Relaxed point defects in SmBi2O4Br (P4/mmm)

Each is one defect in a periodic cell, named by the atoms that it adds and removes. Nearby atoms may have rearranged, and its site needn't be the most stable one. Unless it was free, the lattice is the bulk crystal's, which may come from another functional.

Ni in place of one Bi atom (Bi15Br8NiO32Sm8, charge -1), loosely relaxed in r2SCAN:
64
Lattice="-7.8388 -7.8388 0 7.8388 -7.8388 0 0 -7.8388 9.3041" pbc="T T T"
Sm -3.925 -11.764 0.04
Sm -7.818 -7.819 -0.001
Sm 0.003 -7.834 0.038
Sm 3.914 -7.836 0.038
Sm 0.005 -3.925 0.04
O 0.064 -13.718 1.401
O -1.947 -11.764 1.446
O 1.957 -11.824 1.399
O -3.921 -9.785 1.447
O 0.005 -9.814 1.445
O 3.917 -9.815 1.445
O -5.882 -7.775 1.401
O -1.976 -7.835 1.444
O 5.892 -7.835 1.446
O -3.989 -5.88 1.402
O -1.977 -3.928 1.445
O 0.003 -1.947 1.447
O 1.958 -7.862 1.468
O -0.018 -5.881 1.469
O 3.94 -5.881 1.469
O 1.959 -3.899 1.47
Ni 1.958 -13.718 1.603
Bi -1.858 -13.719 2.533
Bi 1.961 -9.9 2.534
Bi -1.958 -9.799 2.539
Bi 5.879 -9.8 2.538
Bi -5.878 -9.699 2.532
Bi -2.061 -5.882 2.533
Bi 1.96 -5.882 2.539
Br -3.914 -15.679 4.656
Br -0.014 -15.699 4.695
Br 3.932 -15.698 4.696
Br -3.915 -11.754 4.655
Br 7.833 -11.755 4.653
Br -0.02 -11.744 4.696
Br 3.938 -11.746 4.694
Br -0.007 -7.843 4.652
Bi -1.964 -17.637 6.798
Bi 1.956 -17.62 6.788
Bi -5.884 -13.72 6.757
Bi -1.944 -13.719 6.786
Bi 1.957 -13.718 6.788
Bi 5.858 -13.718 6.786
Bi -1.963 -9.8 6.798
Bi 1.956 -9.818 6.788
O -0.005 -21.558 7.841
O 1.958 -19.597 7.84
O -5.88 -15.68 7.842
O -3.921 -13.719 7.839
O -1.965 -19.605 7.892
O -3.929 -17.642 7.892
O 0.004 -17.632 7.89
O 3.909 -17.634 7.89
O -1.956 -15.671 7.892
O 1.959 -15.667 7.897
O 5.874 -15.67 7.892
O 0.007 -13.718 7.896
O 3.908 -13.718 7.895
O -1.955 -11.766 7.892
O 1.959 -11.77 7.898
O 0.004 -9.805 7.891
Sm 0.02 -19.618 9.301
Sm -3.943 -15.657 9.303
Sm -3.943 -11.78 9.3

Ni in place of one Bi atom (Bi15Br8NiO32Sm8, charge +1, atomic moments summing to 1.9 μB), loosely relaxed in r2SCAN:
64
Lattice="-7.8388 -7.8388 0 7.8388 -7.8388 0 0 -7.8388 9.3041" pbc="T T T"
Sm -3.926 -11.759 0.015
Sm 0.005 -7.837 0.02
Sm 3.913 -7.839 0.015
Sm 0.004 -3.923 0.019
O 0.141 -13.719 1.438
O 1.956 -11.903 1.433
O -1.946 -11.784 1.439
O -3.941 -9.781 1.443
O 0.022 -9.819 1.443
O 3.899 -9.819 1.442
O -1.978 -7.815 1.441
O 5.892 -7.816 1.439
O -5.883 -7.697 1.432
O -4.064 -5.881 1.441
O -1.978 -3.946 1.441
O 0.022 -1.942 1.442
O 1.959 -7.853 1.487
O -0.011 -5.88 1.486
O 3.931 -5.88 1.484
O 1.958 -3.907 1.487
Ni 1.956 -13.72 1.655
Bi -1.947 -13.72 2.544
Bi -5.879 -9.783 2.544
Bi -1.959 -9.8 2.535
Bi 1.961 -9.817 2.542
Bi 5.88 -9.8 2.536
Bi -1.977 -5.881 2.546
Bi 1.96 -5.88 2.583
Br -3.91 -11.77 4.606
Br 0.007 -7.851 4.604
Br 3.924 -7.831 4.603
Br 0.005 -3.908 4.604
Br -0.024 -15.694 4.687
Br -0.031 -11.742 4.686
Br 3.944 -11.728 4.689
Br -3.902 -7.876 4.687
Bi -1.963 -17.636 6.778
Bi 1.956 -17.617 6.79
Bi -5.884 -13.719 6.796
Bi -1.936 -13.719 6.79
Bi 1.956 -13.718 6.772
Bi 5.849 -13.719 6.786
Bi -1.964 -9.801 6.777
Bi 1.956 -9.822 6.79
O -0.013 -21.557 7.886
O -1.967 -19.6 7.883
O 1.958 -19.594 7.889
O -3.924 -17.64 7.883
O 0 -17.634 7.884
O 3.915 -17.636 7.883
O -5.88 -15.683 7.889
O -1.953 -15.675 7.887
O 1.959 -15.673 7.894
O 5.872 -15.676 7.883
O -3.915 -13.719 7.886
O 0.006 -13.719 7.898
O 3.909 -13.718 7.896
O -1.954 -11.761 7.887
O 1.958 -11.764 7.895
O 0 -9.803 7.883
Sm -0.023 -19.577 9.274
Sm -3.901 -15.697 9.276
Sm -3.901 -11.742 9.275
Sm -0.023 -7.861 9.273

Ni in place of one Bi atom (Bi15Br8NiO32Sm8, charge +3), loosely relaxed in r2SCAN:
64
Lattice="-7.8388 -7.8388 0 7.8388 -7.8388 0 0 -7.8388 9.3041" pbc="T T T"
O -1.901 -11.904 1.437
O 1.969 -11.754 1.378
O -0.009 -9.817 1.449
O 3.953 -9.777 1.435
O -4.062 -9.741 1.442
O -1.98 -7.851 1.444
O 1.938 -7.881 1.434
O 5.921 -7.737 1.43
O -3.906 -5.87 1.379
O -0.04 -5.904 1.439
O -1.936 -3.894 1.436
O 0.1 -1.92 1.428
O 3.839 -5.904 1.494
O 1.933 -4.003 1.495
O 1.568 -15.159 1.84
Ni 2.226 -13.46 1.769
O 0.533 -14.138 1.866
Bi -1.956 -9.799 2.527
Bi 1.983 -9.802 2.515
Bi 5.911 -9.776 2.523
Bi -1.961 -5.863 2.519
Bi -2.197 -13.747 2.641
Bi -5.905 -10.037 2.641
Bi 1.88 -5.962 2.58
Br -3.974 -11.8 4.594
Br 3.968 -11.727 4.641
Br -0.036 -7.885 4.566
Br 3.877 -7.833 4.599
Br 0.005 -3.963 4.598
Br -0.027 -11.714 4.694
Br -3.899 -7.874 4.7
Br -0.043 -15.716 4.818
Bi -1.964 -17.636 6.722
Bi 1.959 -13.713 6.743
Bi -1.963 -9.808 6.705
Bi 1.963 -17.586 6.757
Bi -1.915 -13.714 6.752
Bi 5.853 -13.706 6.804
Bi 1.968 -9.824 6.799
Bi -5.893 -13.73 6.852
O 3.919 -17.623 7.84
O 5.877 -15.701 7.848
O -1.947 -11.757 7.844
O -0.02 -9.808 7.845
O -1.958 -19.57 7.866
O 1.966 -19.581 7.856
O -3.893 -17.64 7.867
O 0.003 -17.634 7.862
O -1.962 -15.675 7.864
O 1.965 -15.663 7.87
O -3.915 -13.71 7.857
O 0.012 -13.713 7.865
O 3.926 -13.705 7.884
O 1.974 -11.751 7.889
O -0.022 -21.552 8.005
O -5.876 -15.701 7.999
Sm -0.014 -19.5 9.21
Sm -3.827 -15.69 9.21
Sm -3.857 -11.698 9.218
Sm -0.076 -7.918 9.201
Sm -0.007 -15.68 9.293
Sm 3.917 -15.676 9.285
Sm 0.002 -11.766 9.285
Sm 3.914 -11.762 9.3

Ni in place of one Bi atom (Bi15Br8NiO32Sm8, charge -3, atomic moments summing to 1.7 μB), loosely relaxed in r2SCAN:
64
Lattice="-7.8388 -7.8388 0 7.8388 -7.8388 0 0 -7.8388 9.3041" pbc="T T T"
Sm 0.033 -15.645 0.018
Sm -3.916 -11.755 0.039
Sm 0.033 -11.793 0.019
Sm 3.883 -11.794 0.017
Sm -3.954 -7.805 0.016
Sm -0.004 -7.841 0.036
Sm 3.922 -7.842 0.039
Sm -0.004 -3.917 0.036
O -0.043 -13.719 1.368
O 1.958 -11.713 1.366
O -5.881 -7.889 1.365
O -3.879 -5.881 1.367
Ni 1.961 -13.721 1.543
O -1.959 -11.74 1.457
O -3.902 -9.799 1.456
O -0.013 -9.797 1.455
O 3.936 -9.8 1.455
O -1.962 -7.855 1.452
O 1.959 -7.858 1.452
O 5.879 -7.859 1.456
O -0.014 -5.88 1.454
O 3.943 -5.88 1.454
O -1.962 -3.907 1.453
O 1.96 -3.903 1.453
O -0.014 -1.963 1.456
Bi -1.871 -13.72 2.523
Bi 1.956 -9.888 2.523
Bi -1.962 -9.798 2.546
Bi 5.875 -9.801 2.546
Bi -5.882 -9.711 2.523
Bi -2.054 -5.881 2.522
Bi 1.958 -5.88 2.521
Br -0.008 -19.598 4.674
Br -3.916 -15.682 4.678
Br -0.007 -15.688 4.708
Br 3.92 -15.676 4.699
Br -3.911 -11.757 4.675
Br -0.007 -11.755 4.707
Br 3.92 -11.769 4.698
Br -0.005 -7.84 4.676
Bi -1.961 -17.639 6.808
Bi 1.96 -17.622 6.787
Bi -5.881 -13.719 6.772
Bi -1.942 -13.718 6.788
Bi 1.961 -13.718 6.797
Bi 5.862 -13.718 6.791
Bi -1.961 -9.798 6.808
Bi 1.96 -9.816 6.787
O -0.014 -21.557 7.829
O 1.957 -19.588 7.829
O -5.881 -15.688 7.829
O -3.914 -13.718 7.826
O -1.966 -19.604 7.897
O -3.931 -17.643 7.893
O 0.002 -17.632 7.891
O 3.907 -17.632 7.893
O -1.955 -15.673 7.892
O 1.959 -15.669 7.902
O 5.872 -15.671 7.896
O 0.004 -13.717 7.9
O 3.904 -13.718 7.903
O -1.956 -11.763 7.893
O 1.959 -11.768 7.904
O 0.001 -9.805 7.891

Ni in place of one Bi atom (Bi15Br8NiO32Sm8, charge -2, atomic moments summing to 1.1 μB), loosely relaxed in r2SCAN:
64
Lattice="-7.8388 -7.8388 0 7.8388 -7.8388 0 0 -7.8388 9.3041" pbc="T T T"
Sm 0.026 -15.648 0.025
Sm -3.918 -11.757 0.035
Sm 0.028 -11.795 0.022
Sm 3.886 -11.794 0.02
Sm -3.951 -7.808 0.021
Sm -0.003 -7.839 0.031
Sm 3.921 -7.84 0.034
Sm -0.005 -3.92 0.033
O -0.057 -13.72 1.36
O 1.957 -11.694 1.36
O -3.889 -9.801 1.448
O -0.03 -9.797 1.446
O 3.949 -9.799 1.447
O -5.882 -7.909 1.363
O 1.958 -7.854 1.439
O -1.96 -7.849 1.447
O -3.878 -5.883 1.365
O -0.004 -5.881 1.442
O 3.926 -5.88 1.444
O -1.962 -3.913 1.447
O 1.958 -3.908 1.439
O -0.032 -1.966 1.449
O -1.965 -11.746 1.451
O 5.874 -7.855 1.452
Ni 1.958 -13.72 1.612
Bi -1.865 -13.72 2.513
Bi 1.957 -9.894 2.513
Bi -1.96 -9.799 2.544
Bi 5.875 -9.803 2.546
Bi -5.882 -9.708 2.514
Bi -2.061 -5.882 2.516
Bi 1.958 -5.88 2.51
Br -0.003 -19.6 4.672
Br -3.917 -15.681 4.674
Br -0.002 -15.699 4.671
Br -3.922 -11.763 4.675
Br -0.003 -11.743 4.671
Br 3.917 -11.748 4.668
Br -3.919 -7.859 4.67
Br -0.002 -7.844 4.674
Bi -1.962 -17.64 6.8
Bi 1.958 -17.628 6.787
Bi -5.883 -13.724 6.775
Bi -1.949 -13.72 6.782
Bi 1.959 -13.72 6.776
Bi 5.862 -13.721 6.781
Bi -1.963 -9.8 6.801
Bi 1.957 -9.815 6.787
O -0.015 -21.561 7.826
O 1.957 -19.595 7.828
O -5.882 -15.688 7.832
O -3.911 -13.722 7.824
O -1.965 -19.603 7.884
O -3.926 -17.645 7.882
O 0.001 -17.635 7.879
O 3.912 -17.635 7.883
O -1.955 -15.677 7.88
O 1.959 -15.673 7.886
O 5.872 -15.677 7.884
O 0.002 -13.72 7.885
O 3.91 -13.719 7.889
O -1.956 -11.764 7.881
O 1.959 -11.768 7.888
O 0 -9.807 7.88

Ni in place of one Bi atom (Bi15Br8NiO32Sm8, atomic moments summing to 1 μB), loosely relaxed in r2SCAN:
64
Lattice="-7.8388 -7.8388 0 7.8388 -7.8388 0 0 -7.8388 9.3041" pbc="T T T"
Sm 0.004 -7.833 0.018
Sm 3.913 -7.834 0.019
Sm 0.004 -3.929 0.018
Sm 3.913 -3.927 0.018
O 0.069 -13.722 1.399
O 1.954 -11.922 1.428
O -1.956 -11.767 1.438
O -3.943 -9.776 1.439
O 0.025 -9.827 1.436
O 3.895 -9.827 1.438
O -1.969 -7.835 1.436
O 5.883 -7.838 1.437
O -5.885 -7.685 1.427
O -3.996 -5.883 1.402
O -1.97 -3.931 1.436
O 0.024 -1.938 1.437
O 1.957 -7.865 1.481
O -0.008 -5.881 1.465
O 3.929 -5.882 1.464
O 1.957 -3.9 1.481
Ni 1.956 -13.722 1.641
Bi -1.896 -13.722 2.536
Bi -5.878 -9.773 2.537
Bi -1.959 -9.801 2.533
Bi 1.96 -9.831 2.538
Bi 5.879 -9.803 2.533
Bi -2.023 -5.883 2.535
Bi 1.961 -5.882 2.553
Br -3.934 -11.749 4.614
Br 0.008 -7.852 4.614
Br 3.906 -7.851 4.617
Br 0.011 -3.91 4.612
Br -0.023 -15.695 4.676
Br -0.029 -11.748 4.68
Br 3.948 -11.745 4.685
Br -3.902 -7.859 4.685
Bi -1.964 -17.638 6.779
Bi 1.956 -17.621 6.789
Bi -5.884 -13.72 6.762
Bi -1.94 -13.72 6.775
Bi 1.957 -13.719 6.771
Bi 5.852 -13.721 6.775
Bi -1.964 -9.801 6.778
Bi 1.955 -9.819 6.791
O -0.006 -21.559 7.847
O -3.922 -13.72 7.848
O -1.966 -19.608 7.881
O 1.957 -19.6 7.872
O -3.924 -17.645 7.881
O -0.003 -17.631 7.879
O 3.915 -17.634 7.881
O -5.881 -15.678 7.874
O -1.957 -15.67 7.881
O 1.959 -15.669 7.892
O 5.872 -15.671 7.881
O 0.005 -13.719 7.883
O 3.908 -13.719 7.883
O -1.957 -11.769 7.882
O 1.959 -11.771 7.892
O -0.004 -9.809 7.878
Sm -0.014 -19.601 9.278
Sm -3.91 -15.678 9.281
Sm -3.911 -11.764 9.28
Sm -0.015 -7.842 9.279

Ni in place of one Bi atom (Bi15Br8NiO32Sm8, charge +2, atomic moments summing to 1 μB), loosely relaxed in r2SCAN:
64
Lattice="-7.8388 -7.8388 0 7.8388 -7.8388 0 0 -7.8388 9.3041" pbc="T T T"
O -1.9 -11.91 1.433
O 2.004 -11.758 1.357
O -0.009 -9.824 1.441
O 3.946 -9.78 1.434
O -4.062 -9.731 1.434
O -1.968 -7.855 1.44
O 1.936 -7.885 1.44
O 5.914 -7.74 1.421
O -3.894 -5.879 1.378
O -0.039 -5.9 1.43
O -1.934 -3.889 1.429
O 0.109 -1.914 1.423
O 3.837 -5.907 1.5
O 1.937 -3.994 1.503
O 1.503 -15.107 1.766
O 0.478 -14.075 1.908
Ni 2.223 -13.451 1.86
Bi -1.951 -9.789 2.522
Bi 1.973 -9.805 2.544
Bi 5.897 -9.785 2.515
Bi -2.191 -13.749 2.641
Bi -5.903 -10.027 2.643
Bi 1.862 -5.969 2.577
Bi -1.978 -5.864 2.551
Br -3.968 -11.804 4.604
Br 3.956 -11.724 4.645
Br -0.037 -7.891 4.612
Br 3.889 -7.844 4.615
Br 0.013 -3.932 4.617
Br -0.015 -11.741 4.672
Br -3.899 -7.858 4.671
Br -0.036 -15.731 4.787
Bi -1.956 -17.638 6.731
Bi 1.965 -17.591 6.744
Bi -1.899 -13.717 6.733
Bi 1.96 -13.722 6.733
Bi -1.967 -9.812 6.71
Bi 5.849 -13.709 6.802
Bi 1.972 -9.825 6.808
Bi -5.887 -13.73 6.865
O 1.965 -19.594 7.845
O 3.921 -17.634 7.842
O 5.86 -15.702 7.84
O -3.905 -13.717 7.831
O -1.936 -11.765 7.832
O -0.025 -9.808 7.847
O -1.957 -19.571 7.872
O -3.888 -17.641 7.867
O 0.008 -17.638 7.865
O -1.949 -15.674 7.86
O 1.97 -15.666 7.863
O 0.018 -13.714 7.858
O 3.929 -13.703 7.893
O 1.976 -11.75 7.896
O -0.029 -21.557 8.007
O -5.874 -15.707 8.012
Sm -0.004 -19.508 9.211
Sm -3.815 -15.674 9.206
Sm -3.855 -11.718 9.213
Sm -0.087 -7.916 9.189
Sm 0.006 -15.675 9.29
Sm 3.904 -15.682 9.282
Sm 0.003 -11.775 9.285
Sm 3.917 -11.762 9.301
